Relaxed structures from a DFT study of SiH3Cl adsorbed on bare Si(100), with buckled dimers (p(2×2))

They can include metastable forms and reference structures, such as a clean host or a free molecule. Learned potentials proposed many of the starting structures, and made any amorphous part.

A slab (ClH19Si57), relaxed in r2SCAN+rVV10 with the first 32 atoms held:
77
Lattice="10.8715 0 0 0 10.8715 0 0 0 26" pbc="T T F"
H 0.814 0.797 5.007
H 6.227 0.815 5
H 1.92 1.904 5.007
H 7.338 1.927 5
H 3.515 3.532 5.007
H 8.969 3.509 5
H 4.622 4.638 5.007
H 10.08 4.62 5
H 6.25 6.233 5.007
H 0.791 6.251 5
H 7.356 7.339 5.007
H 1.903 7.362 5
H 3.533 8.945 5
H 8.951 8.968 5.007
H 4.644 10.056 5
H 10.057 10.074 5.007
Si 0 0 5.929
Si 5.436 0 5.929
Si 2.718 2.718 5.929
Si 8.154 2.718 5.929
Si 0 5.436 5.929
Si 5.436 5.436 5.929
Si 2.718 8.154 5.929
Si 8.154 8.154 5.929
Si 4.077 1.359 7.287
Si 9.513 1.359 7.287
Si 1.359 4.077 7.287
Si 6.795 4.077 7.287
Si 4.077 6.795 7.287
Si 9.513 6.795 7.287
Si 1.359 9.513 7.287
Si 6.795 9.513 7.287
Si 8.144 0.01 8.646
Si 5.481 2.673 8.644
Si 10.823 2.766 8.64
Si 2.709 5.447 8.645
Si 8.165 5.426 8.643
Si 0.046 8.109 8.645
Si 5.389 8.2 8.641
Si 2.726 10.863 8.644
Si 1.333 1.386 9.897
Si 4.098 4.056 9.903
Si 6.774 6.819 9.896
Si 9.538 9.495 9.906
Si 6.817 1.339 10.101
Si 9.49 4.099 10.099
Si 1.38 6.772 10.102
Si 4.054 9.534 10.097
Si 0.002 0.006 11.23
Si 2.715 2.721 11.221
Si 5.443 5.436 11.224
Si 8.152 8.154 11.224
Si 5.43 0.002 11.503
Si 8.161 2.715 11.509
Si 0.004 5.427 11.509
Si 2.719 8.153 11.507
Si 4.051 1.507 12.732
Si 1.208 9.525 12.743
Si 9.682 1.376 12.771
Si 1.35 3.91 12.769
Si 6.645 4.068 12.761
Si 4.231 6.793 12.753
Si 9.511 6.938 12.755
Si 6.793 9.368 12.752
Si 3.41 4.73 13.475
Si 7.455 6.126 13.497
Si 8.85 10.193 13.473
Si 2.065 0.645 13.637
Si 4.973 3.154 14.19
Si 5.886 7.71 14.206
Si 10.412 8.615 14.185
Si 0.44 2.281 14.272
H 2.669 8.033 15.164
Cl 3.039 10.808 15.955
Si 2.715 8.78 16.434
H 1.445 8.731 17.18
H 3.873 8.412 17.27

A slab (ClH19Si57), relaxed in r2SCAN+rVV10 with the first 32 atoms held:
77
Lattice="10.8715 0 0 0 10.8715 0 0 0 26" pbc="T T F"
H 0.814 0.797 5.007
H 6.227 0.815 5
H 1.92 1.904 5.007
H 7.338 1.927 5
H 3.515 3.532 5.007
H 8.969 3.509 5
H 4.622 4.638 5.007
H 10.08 4.62 5
H 6.25 6.233 5.007
H 0.791 6.251 5
H 7.356 7.339 5.007
H 1.903 7.362 5
H 3.533 8.945 5
H 8.951 8.968 5.007
H 4.644 10.056 5
H 10.057 10.074 5.007
Si 0 0 5.929
Si 5.436 0 5.929
Si 2.718 2.718 5.929
Si 8.154 2.718 5.929
Si 0 5.436 5.929
Si 5.436 5.436 5.929
Si 2.718 8.154 5.929
Si 8.154 8.154 5.929
Si 4.077 1.359 7.287
Si 9.513 1.359 7.287
Si 1.359 4.077 7.287
Si 6.795 4.077 7.287
Si 4.077 6.795 7.287
Si 9.513 6.795 7.287
Si 1.359 9.513 7.287
Si 6.795 9.513 7.287
Si 8.142 0.009 8.645
Si 5.48 2.673 8.644
Si 10.823 2.767 8.639
Si 2.709 5.449 8.645
Si 8.165 5.425 8.643
Si 0.046 8.11 8.644
Si 5.391 8.198 8.642
Si 2.728 10.861 8.644
Si 1.334 1.385 9.893
Si 4.098 4.058 9.904
Si 6.775 6.815 9.901
Si 9.532 9.492 9.904
Si 6.814 1.336 10.101
Si 9.492 4.098 10.099
Si 1.383 6.776 10.101
Si 4.058 9.532 10.099
Si 10.868 0.005 11.218
Si 2.713 2.721 11.218
Si 5.443 5.434 11.23
Si 8.156 8.147 11.23
Si 8.16 2.709 11.504
Si 0.009 5.43 11.504
Si 2.721 8.157 11.511
Si 5.433 10.869 11.51
Si 4.05 1.512 12.733
Si 1.206 9.541 12.733
Si 9.677 1.368 12.763
Si 1.35 3.912 12.762
Si 6.649 4.059 12.758
Si 4.23 6.788 12.761
Si 9.53 6.941 12.759
Si 6.801 9.36 12.761
Si 3.41 4.725 13.482
Si 7.482 6.108 13.49
Si 8.865 10.18 13.483
Si 2.046 0.672 13.644
Si 4.978 3.149 14.195
Si 5.91 7.679 14.204
Si 10.441 8.612 14.195
Si 0.412 2.307 14.271
H 3.065 8.743 15.124
H 4.842 10.517 15.124
H 2.499 0.216 15.32
Si 3.576 10.008 15.674
Cl 3.603 9.983 17.702

A slab (ClH19Si57), relaxed in r2SCAN+rVV10 with the first 32 atoms held:
77
Lattice="10.8715 0 0 0 10.8715 0 0 0 26" pbc="T T F"
H 0.814 0.797 5.007
H 6.227 0.815 5
H 1.92 1.904 5.007
H 7.338 1.927 5
H 3.515 3.532 5.007
H 8.969 3.509 5
H 4.622 4.638 5.007
H 10.08 4.62 5
H 6.25 6.233 5.007
H 0.791 6.251 5
H 7.356 7.339 5.007
H 1.903 7.362 5
H 3.533 8.945 5
H 8.951 8.968 5.007
H 4.644 10.056 5
H 10.057 10.074 5.007
Si 0 0 5.929
Si 5.436 0 5.929
Si 2.718 2.718 5.929
Si 8.154 2.718 5.929
Si 0 5.436 5.929
Si 5.436 5.436 5.929
Si 2.718 8.154 5.929
Si 8.154 8.154 5.929
Si 4.077 1.359 7.287
Si 9.513 1.359 7.287
Si 1.359 4.077 7.287
Si 6.795 4.077 7.287
Si 4.077 6.795 7.287
Si 9.513 6.795 7.287
Si 1.359 9.513 7.287
Si 6.795 9.513 7.287
Si 8.146 0.009 8.646
Si 5.481 2.672 8.643
Si 10.822 2.765 8.64
Si 8.162 5.426 8.644
Si 2.708 5.451 8.643
Si 0.048 8.11 8.644
Si 5.39 8.197 8.643
Si 2.727 10.861 8.644
Si 1.333 1.383 9.895
Si 4.101 4.062 9.897
Si 6.772 6.814 9.904
Si 9.542 9.495 9.908
Si 6.815 1.335 10.098
Si 9.489 4.099 10.099
Si 1.383 6.778 10.101
Si 4.054 9.53 10.099
Si 0.009 0.001 11.236
Si 2.714 2.729 11.205
Si 5.44 5.431 11.238
Si 8.157 8.151 11.223
Si 8.157 2.709 11.505
Si 0.006 5.434 11.5
Si 2.72 8.155 11.518
Si 5.431 10.868 11.503
Si 4.047 1.514 12.713
Si 9.519 6.94 12.75
Si 9.677 1.371 12.764
Si 1.353 3.919 12.753
Si 6.641 4.05 12.767
Si 4.228 6.79 12.771
Si 6.8 9.362 12.752
Si 1.212 9.523 12.767
Si 3.407 4.729 13.49
Si 7.47 6.105 13.48
Si 8.86 10.184 13.476
Si 2.042 0.682 13.61
Si 4.967 3.135 14.201
Si 5.916 7.683 14.194
Si 10.415 8.606 14.2
Si 0.418 2.312 14.26
H 4.838 10.402 15.22
H 2.54 0.352 15.359
Si 3.655 10.462 16.095
Cl 2.896 8.61 16.442
H 3.866 0.317 17.361

A slab (ClH19Si57), relaxed in r2SCAN+rVV10 with the first 32 atoms held:
77
Lattice="10.8715 0 0 0 10.8715 0 0 0 26" pbc="T T F"
H 0.814 0.797 5.007
H 6.227 0.815 5
H 1.92 1.904 5.007
H 7.338 1.927 5
H 3.515 3.532 5.007
H 8.969 3.509 5
H 4.622 4.638 5.007
H 10.08 4.62 5
H 6.25 6.233 5.007
H 0.791 6.251 5
H 7.356 7.339 5.007
H 1.903 7.362 5
H 3.533 8.945 5
H 8.951 8.968 5.007
H 4.644 10.056 5
H 10.057 10.074 5.007
Si 0 0 5.929
Si 5.436 0 5.929
Si 2.718 2.718 5.929
Si 8.154 2.718 5.929
Si 0 5.436 5.929
Si 5.436 5.436 5.929
Si 2.718 8.154 5.929
Si 8.154 8.154 5.929
Si 4.077 1.359 7.287
Si 9.513 1.359 7.287
Si 1.359 4.077 7.287
Si 6.795 4.077 7.287
Si 4.077 6.795 7.287
Si 9.513 6.795 7.287
Si 1.359 9.513 7.287
Si 6.795 9.513 7.287
Si 8.145 0.011 8.644
Si 5.486 2.671 8.64
Si 10.826 2.764 8.643
Si 2.709 5.446 8.644
Si 8.161 5.428 8.646
Si 0.047 8.111 8.643
Si 5.389 8.198 8.644
Si 2.727 10.857 8.643
Si 1.335 1.375 9.898
Si 4.104 4.053 9.895
Si 6.766 6.814 9.908
Si 9.537 9.494 9.904
Si 6.819 1.338 10.099
Si 9.492 4.102 10.098
Si 1.383 6.778 10.099
Si 4.053 9.531 10.101
Si 10.868 0.006 11.238
Si 2.723 2.708 11.207
Si 5.427 5.436 11.235
Si 8.151 8.157 11.223
Si 5.43 0.003 11.5
Si 8.151 2.727 11.505
Si 0.005 5.441 11.503
Si 2.716 8.153 11.518
Si 1.389 3.923 12.715
Si 6.788 9.368 12.75
Si 9.667 1.387 12.767
Si 4.083 1.518 12.754
Si 6.631 4.066 12.764
Si 4.225 6.785 12.767
Si 9.508 6.947 12.751
Si 1.209 9.518 12.772
Si 2.029 0.708 13.49
Si 7.448 6.125 13.474
Si 8.837 10.203 13.48
Si 3.395 4.755 13.61
Si 0.469 2.302 14.203
Si 5.893 7.702 14.199
Si 10.392 8.626 14.194
Si 5.018 3.126 14.26
H 0.606 5.911 15.221
H 2.904 5.094 15.361
Si 1.791 5.862 16.095
Cl 2.55 7.717 16.424
H 1.583 5.146 17.369

A slab (ClH19Si57), relaxed in r2SCAN+rVV10 with the first 32 atoms held:
77
Lattice="10.8715 0 0 0 10.8715 0 0 0 26" pbc="T T F"
H 0.814 0.797 5.007
H 6.227 0.815 5
H 1.92 1.904 5.007
H 7.338 1.927 5
H 3.515 3.532 5.007
H 8.969 3.509 5
H 4.622 4.638 5.007
H 10.08 4.62 5
H 6.25 6.233 5.007
H 0.791 6.251 5
H 7.356 7.339 5.007
H 1.903 7.362 5
H 3.533 8.945 5
H 8.951 8.968 5.007
H 4.644 10.056 5
H 10.057 10.074 5.007
Si 0 0 5.929
Si 5.436 0 5.929
Si 2.718 2.718 5.929
Si 8.154 2.718 5.929
Si 0 5.436 5.929
Si 5.436 5.436 5.929
Si 2.718 8.154 5.929
Si 8.154 8.154 5.929
Si 4.077 1.359 7.287
Si 9.513 1.359 7.287
Si 1.359 4.077 7.287
Si 6.795 4.077 7.287
Si 4.077 6.795 7.287
Si 9.513 6.795 7.287
Si 1.359 9.513 7.287
Si 6.795 9.513 7.287
Si 8.143 0.01 8.646
Si 5.474 2.676 8.644
Si 10.828 2.762 8.638
Si 2.708 5.447 8.646
Si 8.161 5.429 8.646
Si 0.042 8.116 8.644
Si 5.39 8.2 8.643
Si 2.736 10.854 8.641
Si 1.343 1.376 9.886
Si 4.093 4.057 9.913
Si 6.77 6.82 9.906
Si 9.533 9.497 9.913
Si 6.806 1.335 10.093
Si 9.493 4.097 10.093
Si 1.384 6.784 10.093
Si 4.061 9.529 10.106
Si 2.732 2.686 11.216
Si 5.436 5.437 11.238
Si 8.153 8.153 11.238
Si 0.033 10.857 11.216
Si 5.437 0.001 11.516
Si 8.14 2.723 11.489
Si 10.867 5.45 11.49
Si 2.717 8.153 11.516
Si 9.614 1.311 12.706
Si 1.407 3.976 12.707
Si 4.04 1.485 12.752
Si 6.647 4.074 12.767
Si 4.233 6.802 12.776
Si 9.516 6.943 12.767
Si 6.788 9.357 12.776
Si 1.233 9.55 12.752
Si 3.47 4.726 13.498
Si 7.46 6.131 13.503
Si 8.864 10.12 13.498
Si 2.244 0.475 13.904
Si 0.541 2.178 13.963
Si 5 3.126 14.197
Si 5.887 7.702 14.23
Si 10.464 8.59 14.197
Cl 2.747 10.842 15.86
H 9.712 3.868 15.981
Si 10.763 2.823 16.111
H 10.206 1.66 16.845
H 1.05 3.386 16.847
